Relaxed structures from a DFT study of interstitial O at the (110) twin boundary in MnP-type NiSi

They can include metastable forms and reference structures, such as a clean host or a free molecule. Learned potentials proposed many of the starting structures, and made any amorphous part.

A periodic cell (72 Ni and 72 Si atoms), relaxed in r2SCAN with the first 24 atoms held:
144
Lattice="5.5689 6.1081 0 -5.5689 6.1081 0 0 0 25.0817" pbc="T T T"
Ni -0.311 5.533 0.007
Ni -0.311 11.641 0.007
Si -0.963 3.313 0.412
Si -0.963 9.421 0.412
Si -1.763 7.01 0.972
Si 3.806 7.011 0.972
Ni 0.387 1.621 1.335
Ni -2.457 4.832 1.305
Ni 3.112 4.832 1.305
Ni 0.387 7.729 1.335
Si -4.619 5.471 1.932
Si 0.95 5.47 1.932
Si -1.834 2.417 23.15
Si -1.834 8.524 23.15
Ni -2.398 4.675 23.747
Ni 3.171 4.675 23.747
Ni 0.327 1.778 23.777
Ni 0.327 7.886 23.777
Si 1.022 3.957 24.109
Si 1.022 10.065 24.109
Si -3.747 6.367 24.67
Si 1.822 6.367 24.67
Ni -3.096 8.587 25.075
Ni 2.473 8.587 25.075
Si 1.886 3.085 2.235
Si 1.89 9.191 2.236
Ni -0.349 3.763 2.725
Ni -0.344 9.875 2.734
Ni -3.116 6.903 2.861
Ni 2.458 6.904 2.873
Si -0.901 1.543 3.276
Si -0.915 7.647 3.252
Si -1.843 5.179 3.637
Si 3.732 5.183 3.631
Ni 0.343 5.936 4.147
Ni -2.436 2.954 4.188
Ni -5.216 5.936 4.168
Ni -2.441 9.069 4.188
Si 0.951 3.678 4.635
Si 0.95 9.801 4.654
Si -3.687 7.351 5.092
Si 1.847 7.367 5.096
Ni -0.309 1.976 5.538
Ni -0.378 8.108 5.477
Ni -3.107 5.102 5.581
Ni 2.44 5.121 5.553
Si -0.898 5.814 6.075
Si 4.637 5.821 6.083
Si -1.821 3.38 6.429
Si -1.891 9.497 6.462
Ni 0.371 4.085 6.935
Ni -2.417 7.209 7.011
Ni 3.131 7.216 6.996
Ni 0.307 10.214 6.987
Si 0.821 8.056 7.353
Si 0.953 1.809 7.46
Si 1.917 5.424 7.86
Si -3.674 5.494 7.91
Ni -0.337 6.166 8.333
Ni 5.269 6.184 8.342
Ni 2.522 9.423 8.307
Ni 2.471 3.197 8.414
Si -0.875 3.965 8.897
Si -0.868 10.016 8.998
Ni 1.701 7.319 9.15
Si -1.825 7.544 9.296
Si 3.838 7.613 9.287
Ni 0.37 2.195 9.704
Ni 3.166 5.328 9.835
Ni -2.439 5.282 9.893
Si -4.645 5.982 10.313
Si 0.773 5.949 10.499
Si 1.763 9.518 10.503
Si 1.838 3.643 10.636
Ni -3.193 7.47 11.232
Ni -0.354 4.202 11.282
Ni -0.274 10.351 11.253
Ni 2.456 7.417 11.415
Si -1.019 8.215 11.476
Si -1.005 2.052 11.626
Si 3.808 5.738 12.157
Si -1.832 5.789 12.167
Ni -2.469 3.579 12.52
Ni 0.33 0.501 12.578
Ni 3.106 3.567 12.55
Ni 0.285 6.668 12.602
Si 0.967 8.881 12.884
Si 0.965 2.747 12.967
Si -3.804 5.136 13.533
Si 1.777 5.19 13.514
Ni -0.373 4.461 13.894
Ni -3.112 7.337 13.861
Ni 2.438 7.38 13.926
Ni -0.396 10.568 13.885
Si -0.969 6.713 14.502
Si 4.621 6.729 14.492
Si -1.884 3.015 14.788
Si -1.898 9.103 14.79
Ni 0.348 2.331 15.292
Ni 0.333 8.432 15.253
Ni -2.465 5.291 15.427
Ni 3.11 5.298 15.416
Si 0.905 4.558 15.829
Si 0.889 10.658 15.826
Si -3.72 7.032 16.192
Si 1.838 7.031 16.197
Ni -0.349 6.277 16.723
Ni 5.222 6.28 16.718
Ni 2.436 9.257 16.743
Ni 2.442 3.155 16.751
Si -0.941 2.428 17.206
Si -0.937 8.537 17.193
Si -1.863 4.857 17.646
Si 3.711 4.862 17.641
Ni 0.339 4.13 18.087
Ni -2.448 7.121 18.134
Ni 3.118 7.122 18.133
Ni 0.339 10.24 18.085
Si -4.646 6.405 18.625
Si 0.922 6.404 18.624
Si 1.861 2.734 19.014
Si 1.86 8.845 19.012
Ni -0.338 2.02 19.506
Ni -0.337 8.128 19.501
Ni -3.127 5.008 19.557
Ni 2.443 5.008 19.553
Si -0.927 4.28 19.998
Si -0.927 10.388 19.996
Si -1.844 6.712 20.434
Si 3.724 6.71 20.435
Ni -2.441 2.861 20.921
Ni -5.226 5.991 20.889
Ni 0.343 5.992 20.887
Ni -2.44 8.97 20.92
Si 0.931 2.11 21.45
Si 0.93 8.218 21.448
Si -3.69 4.584 21.812
Si 1.88 4.585 21.811
Ni -0.329 3.844 22.221
Ni -0.329 9.952 22.221
Ni -3.132 6.813 22.351
Ni 2.437 6.814 22.352
Si -0.895 6.136 22.845
Si 4.673 6.137 22.846

A slab (72 Ni, 1 O and 72 Si atoms), relaxed in r2SCAN with the first 24 atoms held:
145
Lattice="5.5689 6.1081 0 -5.5689 6.1081 0 0 0 37.12" pbc="T T F"
Si -1.821 2.359 17.306
Si -1.821 8.467 17.306
Ni 0.339 1.717 17.931
Ni -2.386 4.613 17.909
Ni 3.183 4.613 17.909
Ni 0.339 7.825 17.931
Si 1.032 3.9 18.268
Si 1.032 10.008 18.268
Si -3.737 6.305 18.835
Si 1.832 6.305 18.835
Ni -0.304 5.476 19.248
Ni -3.089 8.527 19.225
Ni 2.48 8.527 19.225
Ni -0.304 11.584 19.248
Si -0.96 3.261 19.644
Si -0.96 9.369 19.644
Si -1.754 6.962 20.218
Si 3.815 6.962 20.218
Ni -2.452 4.786 20.535
Ni 3.117 4.786 20.535
Ni 0.395 1.574 20.56
Ni 0.395 7.682 20.56
Si -4.607 5.432 21.175
Si 0.962 5.431 21.175
O 0.08 8.329 5.907
Si -1.745 5.64 6.513
Si 3.861 5.747 6.513
Ni 0.216 6.646 6.783
Ni 0.264 0.649 6.89
Ni 3.12 3.622 6.914
Ni -2.477 3.585 6.986
Si 0.991 2.758 7.078
Si 0.976 8.921 7.108
Si 1.724 5.192 7.544
Si -3.877 5.206 7.57
Ni -3.08 7.331 8.002
Ni 2.445 7.341 8.048
Ni -0.339 4.44 8.056
Ni -0.362 10.592 8.132
Si -0.944 6.714 8.666
Si 4.592 6.747 8.699
Si -1.828 2.95 8.996
Si -1.859 9.065 8.958
Ni 0.359 8.405 9.43
Ni 0.384 2.288 9.457
Ni -2.447 5.218 9.463
Ni 3.108 5.242 9.491
Si 0.939 4.523 9.976
Si 0.945 10.635 10
Si -3.667 6.975 10.333
Si 1.87 6.984 10.343
Ni 2.462 3.113 10.906
Ni -0.335 6.231 10.86
Ni 5.242 6.225 10.874
Ni 2.458 9.223 10.914
Si -0.909 2.376 11.382
Si -0.918 8.495 11.37
Si -1.855 4.836 11.759
Si 3.712 4.83 11.769
Ni 0.352 4.093 12.251
Ni -2.431 7.088 12.314
Ni 3.132 7.086 12.311
Ni 0.352 10.204 12.258
Si -4.621 6.363 12.77
Si 0.939 6.362 12.763
Si 1.866 2.693 13.171
Si 1.861 8.796 13.175
Ni -0.322 1.968 13.666
Ni -3.11 4.952 13.697
Ni 2.454 4.955 13.701
Ni -0.326 8.076 13.663
Si -0.92 4.227 14.149
Si -0.924 10.336 14.154
Si -1.833 6.653 14.596
Si 3.736 6.654 14.595
Ni -5.213 5.934 15.036
Ni 0.354 5.934 15.036
Ni -2.428 2.807 15.074
Ni -2.429 8.914 15.076
Si 0.944 2.053 15.61
Si 0.942 8.162 15.608
Si -3.675 4.529 15.965
Si 1.893 4.53 15.966
Ni -0.318 3.789 16.377
Ni -0.317 9.898 16.38
Ni -3.12 6.757 16.514
Ni 2.449 6.757 16.512
Si -0.885 6.075 17
Si 4.684 6.076 16.999
Si 1.897 3.035 21.467
Si 1.897 9.143 21.468
Ni -0.342 3.724 21.956
Ni -0.342 9.832 21.956
Ni -3.106 6.861 22.112
Ni 2.463 6.861 22.111
Si -0.892 1.496 22.507
Si -0.892 7.604 22.506
Si -1.838 5.131 22.864
Si 3.731 5.131 22.864
Ni -2.435 2.903 23.431
Ni -5.216 5.884 23.407
Ni 0.353 5.884 23.407
Ni -2.436 9.011 23.431
Si 0.954 3.629 23.863
Si 0.954 9.737 23.863
Si -3.719 7.317 24.341
Si 1.85 7.317 24.34
Ni -0.333 1.937 24.758
Ni -3.113 5.064 24.791
Ni 2.456 5.064 24.791
Ni -0.333 8.046 24.758
Si -0.927 5.801 25.323
Si 4.642 5.801 25.323
Si -1.86 3.342 25.685
Si -1.86 9.45 25.685
Ni 0.35 4.078 26.116
Ni 0.35 10.187 26.116
Ni -2.436 7.201 26.231
Ni 3.133 7.201 26.231
Si 0.909 1.819 26.721
Si 0.908 7.927 26.721
Si -3.727 5.489 27.081
Si 1.842 5.489 27.081
Ni 2.439 3.241 27.599
Ni -0.316 6.193 27.611
Ni 5.253 6.193 27.611
Ni 2.439 9.349 27.599
Si -0.971 3.978 27.993
Si -0.971 10.086 27.993
Si -1.795 7.63 28.52
Si 3.773 7.63 28.52
Ni 0.311 2.351 28.91
Ni -2.43 5.448 28.911
Ni 3.139 5.448 28.911
Ni 0.311 8.46 28.91
Si -4.502 6.299 29.511
Si 1.067 6.299 29.511
Si 1.749 3.908 29.874
Si 1.75 10.016 29.874
Ni -0.298 4.689 30.007
Ni -0.297 10.797 30.007
Ni -3.199 7.908 30.16
Ni 2.37 7.908 30.16
Si -1.511 3.049 30.622
Si -1.512 9.158 30.622

A slab (72 Ni, 1 O and 72 Si atoms), relaxed in r2SCAN with the first 24 atoms held:
145
Lattice="5.5689 6.1081 0 -5.5689 6.1081 0 0 0 37.12" pbc="T T F"
Si -1.821 2.359 17.306
Si -1.821 8.467 17.306
Ni 0.339 1.717 17.931
Ni -2.386 4.613 17.909
Ni 3.183 4.613 17.909
Ni 0.339 7.825 17.931
Si 1.032 3.9 18.268
Si 1.032 10.008 18.268
Si -3.737 6.305 18.835
Si 1.832 6.305 18.835
Ni -0.304 5.476 19.248
Ni -3.089 8.527 19.225
Ni 2.48 8.527 19.225
Ni -0.304 11.584 19.248
Si -0.96 3.261 19.644
Si -0.96 9.369 19.644
Si -1.754 6.962 20.218
Si 3.815 6.962 20.218
Ni -2.452 4.786 20.535
Ni 3.117 4.786 20.535
Ni 0.395 1.574 20.56
Ni 0.395 7.682 20.56
Si -4.607 5.432 21.175
Si 0.962 5.431 21.175
Si -1.679 5.715 6.491
Si 3.89 5.715 6.491
Ni 0.267 0.666 6.888
Ni -2.467 3.627 6.942
Ni 3.102 3.627 6.942
Ni 0.267 6.774 6.888
Si 0.972 2.783 7.088
Si 0.972 8.891 7.088
Si -3.855 5.218 7.542
Si 1.714 5.218 7.542
Ni -3.097 7.356 8.02
Ni 2.472 7.356 8.02
Ni -0.347 4.448 8.071
Ni -0.347 10.556 8.071
Si -0.967 6.74 8.691
Si 4.602 6.74 8.691
Si -1.86 2.969 8.978
Si -1.86 9.077 8.977
Ni 0.361 2.3 9.463
Ni -2.452 5.244 9.475
Ni 3.117 5.244 9.475
Ni 0.361 8.408 9.463
Si 0.935 4.535 9.973
Si 0.935 10.644 9.973
Si -3.681 6.993 10.335
Si 1.888 6.993 10.335
Ni 2.45 3.129 10.917
Ni -0.332 6.241 10.872
Ni 5.237 6.241 10.872
Ni 2.45 9.238 10.918
Si -0.926 2.394 11.378
Si -0.926 8.502 11.378
Si -1.857 4.844 11.763
Si 3.711 4.844 11.763
Ni 0.348 4.104 12.25
Ni -2.438 7.094 12.316
Ni 3.131 7.095 12.316
Ni 0.348 10.212 12.251
Si -4.627 6.37 12.77
Si 0.942 6.37 12.77
Si 1.856 2.697 13.176
Si 1.856 8.805 13.176
Ni -0.329 1.974 13.665
Ni -3.115 4.958 13.698
Ni 2.454 4.958 13.698
Ni -0.329 8.082 13.664
Si -0.923 4.232 14.15
Si -0.923 10.34 14.151
Si -1.835 6.657 14.596
Si 3.734 6.657 14.596
Ni -5.215 5.936 15.036
Ni 0.354 5.936 15.036
Ni -2.43 2.811 15.074
Ni -2.43 8.918 15.074
Si 0.942 2.056 15.608
Si 0.942 8.164 15.608
Si -3.677 4.533 15.966
Si 1.892 4.532 15.966
Ni -0.319 3.791 16.378
Ni -0.319 9.899 16.379
Ni -3.122 6.759 16.512
Ni 2.447 6.759 16.513
Si -0.886 6.076 17
Si 4.683 6.076 17
Si 1.895 3.036 21.465
Si 1.901 9.141 21.475
Ni -0.347 3.724 21.949
Ni -0.337 9.828 21.965
Ni -3.108 6.863 22.103
Ni 2.465 6.861 22.12
Si -0.896 1.497 22.513
Si -0.89 7.603 22.509
Si -1.843 5.13 22.858
Si 3.734 5.129 22.863
Ni -2.434 2.907 23.443
Ni -5.224 5.879 23.41
Ni 0.36 5.893 23.398
Ni -2.437 9.006 23.427
Si 0.948 3.627 23.85
Si 0.96 9.732 23.875
Si -3.736 7.316 24.324
Si 1.875 7.317 24.373
Ni -0.347 1.941 24.766
Ni -3.117 5.064 24.797
Ni 2.454 5.066 24.776
Ni -0.318 8.041 24.768
Si -0.95 5.785 25.27
Si 4.651 5.814 25.354
Si -1.882 3.332 25.729
Si -1.846 9.46 25.652
Ni 0.335 4.073 26.086
Ni 0.374 10.205 26.136
Ni -2.451 7.2 26.19
Ni 3.145 7.193 26.301
Si 0.913 1.805 26.708
Si 0.938 7.992 26.752
Si 1.764 5.521 27.029
Si -3.674 5.465 27.135
Ni 2.424 3.271 27.535
Ni -0.369 6.25 27.497
Ni 5.295 6.183 27.658
Ni 2.498 9.356 27.682
Si -0.855 3.967 28.046
Si -1.015 10.089 27.954
Si -1.882 7.657 28.467
Si 3.855 7.673 28.633
Ni 3.048 5.52 28.817
Ni 0.423 2.256 28.901
Ni -2.326 5.461 28.953
Ni 0.164 8.429 28.957
Si 0.898 6.178 29.468
Si -4.415 6.118 29.557
Si 1.907 3.83 29.857
Ni -0.517 10.878 29.931
Ni 2.201 7.842 30.06
Ni -0.22 4.409 30.161
Ni -3.15 7.8 30.243
Si -2.282 3.622 30.278
Si -1.401 8.947 30.808
Si 0.908 9.484 30.932
O -0.254 8.875 32.039

A slab (72 Ni, 1 O and 72 Si atoms), relaxed in r2SCAN with the first 24 atoms held:
145
Lattice="5.5689 6.1081 0 -5.5689 6.1081 0 0 0 37.12" pbc="T T F"
Si -1.821 2.359 17.306
Si -1.821 8.467 17.306
Ni 0.339 1.717 17.931
Ni -2.386 4.613 17.909
Ni 3.183 4.613 17.909
Ni 0.339 7.825 17.931
Si 1.032 3.9 18.268
Si 1.032 10.008 18.268
Si -3.737 6.305 18.835
Si 1.832 6.305 18.835
Ni -0.304 5.476 19.248
Ni -3.089 8.527 19.225
Ni 2.48 8.527 19.225
Ni -0.304 11.584 19.248
Si -0.96 3.261 19.644
Si -0.96 9.369 19.644
Si -1.754 6.962 20.218
Si 3.815 6.962 20.218
Ni -2.452 4.786 20.535
Ni 3.117 4.786 20.535
Ni 0.395 1.574 20.56
Ni 0.395 7.682 20.56
Si -4.607 5.432 21.175
Si 0.962 5.431 21.175
Si -1.678 5.715 6.49
Si 3.891 5.715 6.491
Ni 0.267 0.666 6.888
Ni -2.466 3.627 6.942
Ni 3.103 3.627 6.942
Ni 0.267 6.774 6.888
Si 0.972 2.783 7.089
Si 0.972 8.891 7.088
Si -3.854 5.218 7.542
Si 1.714 5.219 7.542
Ni -3.097 7.356 8.02
Ni 2.472 7.356 8.02
Ni -0.347 4.448 8.071
Ni -0.347 10.556 8.07
Si -0.967 6.74 8.691
Si 4.603 6.74 8.691
Si -1.859 2.969 8.978
Si -1.859 9.077 8.977
Ni 0.361 2.3 9.463
Ni -2.452 5.244 9.475
Ni 3.117 5.244 9.475
Ni 0.361 8.408 9.463
Si 0.935 4.536 9.973
Si 0.935 10.644 9.973
Si -3.68 6.993 10.335
Si 1.888 6.993 10.335
Ni 2.45 3.13 10.917
Ni -0.332 6.241 10.872
Ni 5.237 6.241 10.873
Ni 2.45 9.237 10.918
Si -0.926 2.394 11.378
Si -0.926 8.502 11.378
Si -1.857 4.844 11.763
Si 3.712 4.844 11.763
Ni 0.348 4.104 12.25
Ni -2.438 7.094 12.316
Ni 3.131 7.094 12.316
Ni 0.348 10.212 12.251
Si -4.627 6.369 12.77
Si 0.942 6.37 12.77
Si 1.857 2.697 13.176
Si 1.856 8.805 13.176
Ni -0.329 1.974 13.664
Ni -3.115 4.958 13.698
Ni 2.454 4.958 13.697
Ni -0.329 8.082 13.664
Si -0.923 4.232 14.151
Si -0.923 10.34 14.151
Si -1.835 6.657 14.596
Si 3.734 6.657 14.597
Ni -5.215 5.936 15.037
Ni 0.354 5.936 15.036
Ni -2.43 2.811 15.074
Ni -2.431 8.919 15.074
Si 0.942 2.056 15.608
Si 0.942 8.164 15.608
Si -3.678 4.532 15.966
Si 1.892 4.533 15.966
Ni -0.319 3.791 16.38
Ni -0.319 9.899 16.379
Ni -3.122 6.759 16.513
Ni 2.447 6.759 16.514
Si -0.886 6.076 16.999
Si 4.683 6.076 17
Si 1.893 3.037 21.462
Si 1.901 9.141 21.471
Ni -0.346 3.725 21.953
Ni -0.338 9.832 21.954
Ni -3.107 6.861 22.105
Ni 2.465 6.859 22.122
Si -0.891 1.494 22.513
Si -0.889 7.602 22.504
Si -1.84 5.132 22.863
Si 3.733 5.127 22.859
Ni -2.431 2.904 23.439
Ni -5.22 5.878 23.421
Ni 0.358 5.89 23.407
Ni -2.434 9.011 23.417
Si 0.95 3.627 23.853
Si 0.967 9.732 23.857
Si -3.723 7.322 24.327
Si 1.867 7.317 24.366
Ni -0.342 1.939 24.765
Ni -3.111 5.067 24.795
Ni 2.452 5.066 24.78
Ni -0.323 8.044 24.753
Si -0.944 5.797 25.3
Si 4.642 5.819 25.351
Si -1.834 9.463 25.642
Si -1.877 3.335 25.72
Ni 0.328 4.069 26.1
Ni 0.382 10.22 26.096
Ni -2.439 7.214 26.206
Ni 3.134 7.196 26.292
Si 0.929 1.824 26.701
Si 0.895 7.961 26.735
Si 1.757 5.518 27.028
Si -3.666 5.48 27.13
Ni 2.442 3.284 27.525
Ni -0.39 6.23 27.574
Ni 5.312 6.21 27.641
Ni 2.452 9.335 27.657
Si -0.981 10.101 27.937
Si -0.896 3.977 28.052
Si -1.939 7.617 28.516
Si 3.88 7.689 28.582
Ni 3.122 5.555 28.755
Ni 0.461 2.335 28.916
Ni -2.411 5.355 29.027
Ni 0.191 8.431 28.954
Si 1.019 6.266 29.447
Si -4.482 6.286 29.572
Si 1.991 3.902 29.833
Si 1.592 10.004 29.908
Ni -0.45 10.857 29.987
Ni -0.133 4.544 30.094
Ni 2.313 7.91 30.081
Ni -3.156 7.839 30.387
Si -1.719 3.224 30.633
Si -1.19 8.994 30.778
O -1.823 7.94 31.778

A slab (72 Ni, 1 O and 72 Si atoms), relaxed in r2SCAN with the first 24 atoms held:
145
Lattice="5.5689 6.1081 0 -5.5689 6.1081 0 0 0 37.12" pbc="T T F"
Si -1.821 2.359 17.306
Si -1.821 8.467 17.306
Ni 0.339 1.717 17.931
Ni -2.386 4.613 17.909
Ni 3.183 4.613 17.909
Ni 0.339 7.825 17.931
Si 1.032 3.9 18.268
Si 1.032 10.008 18.268
Si -3.737 6.305 18.835
Si 1.832 6.305 18.835
Ni -0.304 5.476 19.248
Ni -3.089 8.527 19.225
Ni 2.48 8.527 19.225
Ni -0.304 11.584 19.248
Si -0.96 3.261 19.644
Si -0.96 9.369 19.644
Si -1.754 6.962 20.218
Si 3.815 6.962 20.218
Ni -2.452 4.786 20.535
Ni 3.117 4.786 20.535
Ni 0.395 1.574 20.56
Ni 0.395 7.682 20.56
Si -4.607 5.432 21.175
Si 0.962 5.431 21.175
Si -1.679 5.716 6.491
Si 3.89 5.716 6.491
Ni 0.267 0.666 6.888
Ni -2.467 3.628 6.943
Ni 3.102 3.628 6.943
Ni 0.267 6.775 6.889
Si 0.972 2.784 7.089
Si 0.972 8.892 7.088
Si -3.855 5.219 7.543
Si 1.714 5.219 7.542
Ni -3.097 7.356 8.021
Ni 2.472 7.356 8.02
Ni -0.347 4.449 8.072
Ni -0.347 10.557 8.071
Si -0.967 6.74 8.692
Si 4.602 6.74 8.691
Si -1.86 2.969 8.978
Si -1.86 9.078 8.978
Ni 0.36 2.301 9.464
Ni -2.453 5.245 9.476
Ni 3.117 5.245 9.476
Ni 0.361 8.409 9.463
Si 0.935 4.537 9.973
Si 0.934 10.644 9.973
Si -3.681 6.994 10.336
Si 1.888 6.994 10.336
Ni 2.45 3.13 10.918
Ni -0.332 6.242 10.873
Ni 5.237 6.242 10.873
Ni 2.45 9.238 10.918
Si -0.926 2.395 11.379
Si -0.926 8.503 11.379
Si -1.858 4.844 11.763
Si 3.712 4.845 11.763
Ni 0.348 4.104 12.251
Ni -2.438 7.095 12.316
Ni 3.131 7.095 12.316
Ni 0.348 10.213 12.251
Si -4.627 6.37 12.77
Si 0.942 6.37 12.77
Si 1.856 2.698 13.176
Si 1.856 8.806 13.176
Ni -0.329 1.975 13.665
Ni -3.116 4.959 13.698
Ni 2.454 4.958 13.698
Ni -0.329 8.083 13.664
Si -0.924 4.233 14.151
Si -0.923 10.341 14.151
Si -1.835 6.658 14.597
Si 3.734 6.658 14.597
Ni -5.216 5.937 15.037
Ni 0.354 5.937 15.037
Ni -2.431 2.811 15.074
Ni -2.431 8.92 15.074
Si 0.942 2.056 15.608
Si 0.942 8.165 15.607
Si -3.678 4.533 15.966
Si 1.892 4.533 15.966
Ni -0.319 3.791 16.379
Ni -0.319 9.9 16.38
Ni -3.122 6.759 16.513
Ni 2.447 6.76 16.515
Si -0.886 6.076 16.999
Si 4.683 6.076 17
Si 1.905 3.034 21.478
Si 1.89 9.144 21.467
Ni -0.34 3.718 21.949
Ni -0.347 9.834 21.965
Ni -3.104 6.86 22.101
Ni 2.467 6.857 22.119
Si -0.895 1.496 22.506
Si -0.892 7.601 22.507
Si -1.842 5.123 22.855
Si 3.723 5.127 22.892
Ni -2.441 2.901 23.419
Ni -5.22 5.886 23.406
Ni 0.364 5.881 23.395
Ni -2.422 9.01 23.454
Si 0.979 3.627 23.849
Si 0.942 9.735 23.874
Si -3.715 7.312 24.327
Si 1.865 7.309 24.363
Ni -0.325 1.939 24.749
Ni -3.128 5.057 24.79
Ni 2.467 5.057 24.848
Ni -0.35 8.048 24.752
Si -0.955 5.78 25.249
Si 4.645 5.799 25.332
Si -1.875 3.31 25.666
Si -1.84 9.458 25.764
Ni 0.367 4.076 26.06
Ni -2.428 7.221 26.215
Ni 0.343 10.178 26.193
Ni 3.124 7.162 26.287
Si 0.914 7.953 26.649
Si 0.927 1.837 26.704
Si -3.683 5.468 27.085
Si 1.84 5.429 27.237
Ni -0.362 6.143 27.402
Ni 2.433 3.225 27.636
Ni 5.264 6.229 27.586
Ni 2.442 9.347 27.6
Si -0.9 3.947 27.92
Si -0.856 10.139 28.139
Si -1.816 7.467 28.51
Si 3.764 7.622 28.57
Ni 1.548 7.18 28.71
Ni 0.266 2.293 28.951
Ni -2.362 5.318 28.959
O -0.676 8.662 29.047
Ni 3.255 5.332 29.166
Si -4.428 6.246 29.407
Ni -0.036 5.327 29.765
Si 1.668 3.843 29.9
Si 1.807 9.809 29.936
Ni -3.209 7.881 30.202
Si -1.234 3.606 30.422
Ni -0.095 10.885 30.376
Ni 2.932 7.997 30.612
Si -1.554 9.276 30.678
Si 1.708 6.154 30.833

A slab (72 Ni, 1 O and 72 Si atoms), relaxed in r2SCAN with the first 24 atoms held:
145
Lattice="5.5689 6.1081 0 -5.5689 6.1081 0 0 0 37.12" pbc="T T F"
Si -1.821 2.359 17.306
Si -1.821 8.467 17.306
Ni 0.339 1.717 17.931
Ni -2.386 4.613 17.909
Ni 3.183 4.613 17.909
Ni 0.339 7.825 17.931
Si 1.032 3.9 18.268
Si 1.032 10.008 18.268
Si -3.737 6.305 18.835
Si 1.832 6.305 18.835
Ni -0.304 5.476 19.248
Ni -3.089 8.527 19.225
Ni 2.48 8.527 19.225
Ni -0.304 11.584 19.248
Si -0.96 3.261 19.644
Si -0.96 9.369 19.644
Si -1.754 6.962 20.218
Si 3.815 6.962 20.218
Ni -2.452 4.786 20.535
Ni 3.117 4.786 20.535
Ni 0.395 1.574 20.56
Ni 0.395 7.682 20.56
Si -4.607 5.432 21.175
Si 0.962 5.431 21.175
Si -1.546 5.448 6.253
Si 4.039 5.771 6.413
Ni -2.585 3.552 6.782
Ni -2.216 9.769 6.795
Ni 0.444 0.678 6.92
Ni 0.22 6.713 6.868
Si 1.33 2.681 6.984
Si 0.903 8.86 7.032
Ni -2.469 7.3 7.231
Si 1.798 5.15 7.297
Si -3.643 5.353 7.641
Ni -0.193 4.23 7.767
Ni 2.454 7.244 7.883
Ni -0.238 10.541 8.049
Si 4.629 6.683 8.634
Si -1.964 2.832 8.735
Si -0.907 6.355 8.703
Si -1.772 8.906 8.804
Ni 0.413 8.308 9.349
Ni 0.312 2.269 9.4
Ni 3.156 5.162 9.368
O -3.482 5.613 9.447
Si 1.066 4.505 9.813
Si 0.874 10.507 10.024
Ni -1.085 4.259 10.058
Si 1.951 6.931 10.303
Si -3.817 7.023 10.419
Ni 2.52 3.039 10.751
Ni 5.166 6.217 10.863
Ni -0.252 6.325 10.915
Ni 2.451 9.14 10.941
Si -0.875 8.48 11.317
Si -0.927 2.357 11.377
Si 3.674 4.782 11.726
Si -1.877 4.933 11.931
Ni 0.382 4.094 12.21
Ni -2.452 7.111 12.288
Ni 3.141 7.067 12.322
Ni 0.361 10.207 12.253
Si -4.643 6.349 12.756
Si 0.968 6.368 12.79
Si 1.868 2.717 13.128
Si 1.877 8.796 13.177
Ni -0.322 1.972 13.65
Ni 2.467 4.957 13.694
Ni -0.323 8.085 13.657
Ni -3.141 4.966 13.769
Si -0.897 4.224 14.138
Si -0.922 10.34 14.141
Si -1.824 6.666 14.597
Si 3.737 6.661 14.6
Ni -5.218 5.941 15.036
Ni 0.359 5.942 15.049
Ni -2.423 2.809 15.088
Ni -2.431 8.915 15.057
Si 0.948 2.059 15.593
Si 0.949 8.167 15.597
Si -3.684 4.526 15.988
Si 1.899 4.532 15.96
Ni -0.312 3.788 16.371
Ni -0.321 9.894 16.372
Ni -3.121 6.761 16.508
Ni 2.446 6.76 16.522
Si -0.885 6.075 17.004
Si 4.683 6.075 16.998
Si 1.897 3.034 21.468
Si 1.897 9.143 21.468
Ni -0.342 3.724 21.955
Ni -0.342 9.832 21.955
Ni -3.105 6.861 22.111
Ni 2.463 6.86 22.113
Si -0.891 1.495 22.507
Si -0.891 7.603 22.507
Si -1.839 5.129 22.865
Si 3.731 5.129 22.863
Ni -2.435 2.901 23.431
Ni -5.215 5.883 23.408
Ni 0.353 5.883 23.408
Ni -2.435 9.009 23.432
Si 0.953 3.627 23.863
Si 0.954 9.736 23.863
Si -3.718 7.314 24.342
Si 1.851 7.315 24.342
Ni -0.332 1.935 24.759
Ni -3.113 5.061 24.793
Ni 2.457 5.061 24.791
Ni -0.332 8.043 24.759
Si -0.927 5.799 25.324
Si 4.643 5.798 25.323
Si -1.859 3.339 25.685
Si -1.86 9.447 25.686
Ni 0.351 4.076 26.116
Ni 0.35 10.184 26.117
Ni -2.436 7.199 26.232
Ni 3.134 7.198 26.232
Si 0.908 1.816 26.723
Si 0.91 7.924 26.722
Si -3.727 5.486 27.082
Si 1.843 5.486 27.082
Ni 2.44 3.237 27.601
Ni -0.315 6.19 27.612
Ni 5.253 6.19 27.611
Ni 2.44 9.346 27.599
Si -0.97 3.974 27.994
Si -0.97 10.082 27.995
Si -1.795 7.626 28.521
Si 3.774 7.627 28.521
Ni 0.311 2.348 28.913
Ni -2.43 5.444 28.913
Ni 3.14 5.444 28.913
Ni 0.312 8.455 28.911
Si -4.502 6.294 29.512
Si 1.069 6.295 29.513
Si 1.751 3.903 29.877
Si 1.75 10.012 29.875
Ni -0.296 4.686 30.007
Ni -0.297 10.791 30.011
Ni -3.199 7.903 30.162
Ni 2.371 7.904 30.162
Si -1.512 3.049 30.624
Si -1.509 9.149 30.625
